Relaxed structures: R-3m Sr2NBr(10-14) on Pm-3m SrTiO3(110)

2 cells of Sr2NBr(10-14) on 3 of SrTiO3(110), with [1-210] along [001]; the film is strained by −0.5% and −3.5% in the plane and +1.1% along its normal. The learned potential PET-MAD placed the film on the substrate, for up to three pairs of terminations. DFT then relaxed up to 6 Å on each side of the interface, with the rest of the substrate held and the rest of the film rigid, and the same atoms of each slab alone.

The interface (14 Br, 14 N, 63 O, 49 Sr and 21 Ti atoms), relaxed in r2SCAN+rVV10:
161
Lattice="3.902 0 0 0 16.5547 0 0 0 53.76" pbc="T T F"
O 1.954 4.438 7.383
O 1.954 9.956 7.383
O 1.954 15.475 7.383
O 0.002 2.602 8.289
O 0.002 8.12 8.289
O 0.002 13.638 8.289
Ti 1.952 3.034 8.412
Ti 1.952 8.552 8.412
Ti 1.952 14.07 8.412
Sr 0.001 0.075 8.465
Sr 0.001 5.593 8.465
Sr 0.001 11.111 8.465
O 1.952 1.203 9.702
O 1.952 6.721 9.702
O 1.952 12.239 9.702
O 1.95 3.964 9.962
O 1.95 9.482 9.962
O 1.95 15.001 9.962
Ti 1.953 0.065 11.189
Sr 0.001 2.793 11.235
O 0 5.502 11.197
Ti 1.953 5.583 11.189
Sr 0.001 8.312 11.235
O 0 11.02 11.197
Ti 1.953 11.102 11.189
Sr 0.001 13.83 11.235
O 0 16.538 11.197
O 1.951 1.38 12.582
O 1.951 4.139 12.582
O 1.951 6.898 12.582
O 1.951 9.657 12.582
O 1.951 12.416 12.582
O 1.951 15.175 12.582
Sr 0 0 13.961
O 0 2.759 13.961
Ti 1.951 2.759 13.961
Sr 0 5.518 13.961
O 0 8.277 13.961
Ti 1.951 8.277 13.961
Sr 0 11.037 13.961
O 0 13.796 13.961
Ti 1.951 13.796 13.961
O 1.951 1.38 15.341
O 1.951 4.139 15.341
O 1.951 6.898 15.341
O 1.951 9.657 15.341
O 1.951 12.416 15.341
O 1.951 15.175 15.341
O 0 0 16.721
Ti 1.951 0 16.721
Sr 0 2.759 16.721
O 0 5.518 16.721
Ti 1.951 5.518 16.721
Sr 0 8.277 16.721
O 0 11.037 16.721
Ti 1.951 11.037 16.721
Sr 0 13.796 16.721
O 1.951 1.38 18.1
O 1.951 4.139 18.1
O 1.951 6.898 18.1
O 1.951 9.657 18.1
O 1.951 12.416 18.1
O 1.951 15.175 18.1
Sr 0 0 19.48
O 0 2.759 19.48
Ti 1.951 2.759 19.48
Sr 0 5.518 19.48
O 0 8.277 19.48
Ti 1.951 8.277 19.48
Sr 0 11.037 19.48
O 0 13.796 19.48
Ti 1.951 13.796 19.48
O 1.951 4.178 20.803
O 1.951 9.679 20.813
O 1.951 15.204 20.805
O 1.951 12.439 20.943
O 1.951 1.422 20.956
O 1.951 6.941 20.974
Sr 3.901 2.768 22.131
Sr 0 8.251 22.211
Ti 1.951 11.041 22.227
Sr 3.901 13.8 22.168
O 0.001 16.518 22.237
Ti 1.949 0.015 22.252
O 0 5.474 22.277
Ti 1.95 5.555 22.283
O 0 10.962 22.25
O 1.95 3.858 23.406
O 1.951 14.929 23.419
O 1.951 9.383 23.47
O 1.951 12.11 23.794
O 1.952 1.032 23.862
O 1.951 6.593 23.876
Ti 1.95 2.811 24.848
O 0 13.593 24.879
Ti 1.95 13.877 24.876
O 0 2.492 24.994
Ti 1.95 8.449 25.006
Sr 0 11.036 24.952
Sr 0 5.42 25.119
O 0 8.064 25.12
Sr 3.902 16.442 25.088
O 1.951 4.115 26.085
O 1.951 9.884 26.084
O 1.951 15.143 26.128
Br 0 0.512 28.325
Sr 1.952 3.123 28.35
Sr 1.951 10.994 28.4
Br 0 8.566 28.647
Sr 1.951 14.403 28.553
N 0 12.639 28.667
N 0 4.599 28.977
Sr 1.951 6.243 29.083
Sr 0 12.893 31.187
Sr 0 4.562 31.415
Br 1.95 2.105 31.501
N 1.95 14.574 31.519
N 1.95 6.306 31.642
Br 1.95 10.431 31.554
Sr 3.901 16.222 31.727
Sr 3.901 7.983 31.848
Sr 1.951 6.326 34.191
Sr 1.951 14.604 34.191
Br 3.901 3.868 34.462
N 3.901 8.007 34.463
Br 3.901 12.145 34.462
N 3.901 16.284 34.463
Sr 1.948 1.407 34.725
Sr 1.948 9.684 34.725
Sr 0 8.058 37.109
Sr 0 16.336 37.109
N 1.95 1.461 37.381
Br 1.95 5.6 37.38
N 1.95 9.739 37.381
Br 1.95 13.877 37.38
Sr 3.899 3.139 37.643
Sr 3.899 11.416 37.643
Sr 1.951 1.513 40.027
Sr 1.951 9.79 40.027
N 3.901 3.193 40.299
Br 3.901 7.332 40.298
N 3.901 11.47 40.299
Br 3.901 15.609 40.298
Sr 1.948 4.87 40.561
Sr 1.948 13.148 40.561
Sr 3.9 3.255 42.965
Sr 3.9 11.532 42.965
Br 1.945 0.824 43.218
N 1.946 4.918 43.195
Br 1.945 9.101 43.218
N 1.946 13.195 43.195
Sr 3.893 6.635 43.402
Sr 3.893 14.912 43.402
Sr 1.944 5.056 45.827
Sr 1.944 13.333 45.827
N 3.893 6.798 45.881
N 3.893 15.075 45.881
Sr 1.944 0.034 46.319
Sr 1.944 8.311 46.319
Br 3.894 2.595 46.366
Br 3.894 10.872 46.366

The strained slab of R-3m Sr2NBr(10-14) alone (14 Br, 14 N and 28 Sr atoms), relaxed in r2SCAN+rVV10:
56
Lattice="3.902 0 0 0 16.5547 0 0 0 32" pbc="T T F"
Br 3.895 0.349 6.987
Br 3.895 8.626 6.985
Sr 1.946 2.901 7.073
Sr 1.945 11.177 7.074
N 3.896 4.428 7.518
N 3.896 12.705 7.518
Sr 1.944 6.166 7.564
Sr 1.945 14.442 7.564
Sr 3.896 4.573 9.982
Sr 3.896 12.85 9.982
Br 1.945 2.107 10.138
Br 1.945 10.383 10.138
N 1.944 6.301 10.179
N 1.945 14.579 10.179
Sr 3.896 7.959 10.422
Sr 3.896 16.236 10.421
Sr 1.945 6.33 12.816
Sr 1.945 14.608 12.816
Br 3.895 3.872 13.087
N 3.895 8.011 13.088
Br 3.895 12.149 13.087
N 3.895 16.288 13.088
Sr 1.942 1.411 13.349
Sr 1.942 9.688 13.349
Sr 3.896 8.062 15.734
Sr 3.896 16.339 15.734
N 1.944 1.465 16.006
Br 1.944 5.604 16.005
N 1.944 9.742 16.006
Br 1.944 13.881 16.005
Sr 3.893 3.142 16.267
Sr 3.893 11.42 16.267
Sr 1.945 1.516 18.652
Sr 1.945 9.794 18.652
N 3.895 3.197 18.924
Br 3.895 7.335 18.923
N 3.895 11.474 18.924
Br 3.895 15.613 18.923
Sr 1.942 4.874 19.185
Sr 1.942 13.151 19.185
Sr 3.894 3.259 21.59
Sr 3.894 11.536 21.59
Br 1.94 0.828 21.843
N 1.94 4.922 21.819
Br 1.94 9.105 21.843
N 1.94 13.199 21.819
Sr 3.888 6.638 22.026
Sr 3.888 14.916 22.026
Sr 1.939 5.06 24.451
N 3.888 6.801 24.506
Sr 1.939 13.337 24.451
N 3.888 15.079 24.506
Sr 1.938 0.038 24.944
Sr 1.938 8.315 24.944
Br 3.888 2.599 24.991
Br 3.888 10.876 24.991
